Relaxed surfaces of Sc6CoSb2 (P-62m)

Miller indices refer to the conventional cell with roughly a = 7.7 Å, c = 3.9 Å. A slab's termination, or an adsorbate's site, needn't be the most stable one. Unless it was free, the lattice is the bulk crystal's, which may come from another functional.

A (10-10) slab (2 Co, 4 Sb and 12 Sc atoms, net moment 6.3 μB), relaxed in r2SCAN:
18
Lattice="3.8783 0 0 0 7.6647 0 0 0 26.7636" pbc="T T F"
Sc 0 5.46 7.698
Sb 1.939 7.632 7.941
Sc 1.939 2.865 8.413
Co 0 3.859 9.799
Sc 0 0.761 10.091
Sc 1.939 5.588 10.127
Sc 1.939 2.937 11.55
Sb 1.939 0.009 12.31
Sc 0 5.382 12.729
Sc 0 1.55 14.035
Sb 1.939 3.842 14.454
Sc 1.939 6.769 15.214
Sc 1.939 1.756 16.637
Sc 0 4.593 16.673
Co 0 0.026 16.965
Sc 1.939 6.697 18.351
Sb 1.939 3.8 18.823
Sc 0 1.628 19.066

A (11-20) slab (3 Co, 6 Sb and 18 Sc atoms, net moment 9.3 μB), relaxed in r2SCAN with the first 9 atoms held:
27
Lattice="3.8783 0 0 0 13.2757 0 0 0 25.266" pbc="T T F"
Sc 1.939 6.638 11.282
Sc 0 4.025 11.575
Sc 0 9.251 11.575
Sc 0 0 12.268
Sb 1.939 2.213 13.083
Co 0 6.638 13.083
Sb 1.939 11.063 13.083
Sc 1.939 5.078 13.984
Sc 1.939 8.197 13.984
Sc 1.939 0 7.393
Sc 0 2.577 7.984
Sc 0 10.699 7.984
Sc 0 6.638 8.817
Co 0 0 9.056
Sb 1.939 4.466 9.165
Sb 1.939 8.81 9.165
Sc 1.939 1.533 10.139
Sc 1.939 11.742 10.139
Sc 1.939 0 15.151
Sc 0 2.627 15.384
Sc 0 10.649 15.384
Sc 0 6.638 16.155
Co 0 0 16.82
Sb 1.939 4.397 16.869
Sb 1.939 8.879 16.869
Sc 1.939 1.557 17.804
Sc 1.939 11.719 17.804

A (21-30) slab (5 Co, 10 Sb and 30 Sc atoms, net moment 12.2 μB), relaxed in r2SCAN with the first 18 atoms held:
45
Lattice="3.8783 0 0 0 20.279 0 0 0 28.0896" pbc="T T F"
Co 0 1.449 11.934
Sc 0 15.055 12.388
Sc 1.939 3.15 12.523
Sc 0 10.972 12.468
Sc 1.939 8.351 12.675
Sb 1.939 17.382 12.77
Sc 1.939 0.087 13.113
Sc 0 5.84 13.455
Sb 1.939 13.037 13.607
Co 0 8.691 14.443
Sc 0 2.019 14.897
Sc 1.939 10.393 15.032
Sc 0 18.214 14.977
Sc 1.939 15.593 15.183
Sb 1.939 4.346 15.279
Sc 1.939 7.33 15.622
Sc 0 13.083 15.964
Sb 1.939 0 16.115
Sc 1.939 14.111 7.577
Sc 0 16.8 7.689
Sc 0 11.723 8.714
Sb 1.939 18.781 8.688
Co 0 14.569 9.127
Sc 1.939 16.118 10.035
Sc 1.939 1.084 10.141
Sc 0 7.891 10.242
Sb 1.939 10.084 10.203
Sc 0 3.746 10.27
Sc 1.939 13.138 10.57
Sb 1.939 5.837 11.003
Sc 0 18.819 10.976
Co 0 15.9 17.215
Sc 0 5.218 17.428
Sc 0 9.258 17.452
Sc 1.939 17.61 17.484
Sc 1.939 2.599 17.72
Sb 1.939 11.568 17.727
Sc 1.939 14.5 18.199
Sc 0 0.116 18.455
Sb 1.939 7.208 18.592
Co 0 2.762 19.36
Sc 0 16.782 19.734
Sc 1.939 4.605 19.995
Sb 1.939 18.934 20.211
Sc 1.939 1.581 20.663

A (11-21) slab (4 Co, 8 Sb and 24 Sc atoms, net moment 12 μB), relaxed in r2SCAN with the first 18 atoms held:
36
Lattice="8.5901 0 0 -1.6685 8.4265 0 0 0 24.523" pbc="T T F"
Sb 6.046 0.389 10.176
Sb -0.793 6.006 10.176
Sc 6.194 3.424 10.466
Sc 2.156 6.741 10.466
Sc 3.43 1.719 10.816
Sc 1.02 3.698 10.816
Sc 0.405 0.493 10.959
Co 3.502 4.263 11.539
Sc 5.181 6.307 11.621
Sb 7.797 2.52 12.902
Sb 0.958 8.138 12.902
Sc 5.575 0.446 13.192
Sc -0.645 5.556 13.192
Sc 5.181 3.85 13.542
Sc 2.771 5.83 13.542
Sc 2.156 2.625 13.685
Sc 0.01 0.013 14.347
Co 5.253 6.395 14.265
Sb 6.038 3.763 7.367
Sb 2.518 6.654 7.367
Sc 4.488 1.207 7.875
Sc 0.312 4.637 7.875
Sc 7.912 1.64 8.169
Sc 0.072 8.08 8.169
Sc 5.504 6.701 8.265
Sc 3.442 4.191 8.82
Co 1.658 2.018 9.023
Sc 7.405 2.56 15.825
Sc 1.073 7.761 15.825
Sb 4.417 1.899 15.864
Sb 1.005 4.702 15.864
Sc 3.978 4.843 16.216
Sc 6.944 6.043 16.353
Sc 4.579 7.986 16.353
Co 0.279 0.34 16.58
Sc 1.71 2.081 17.106
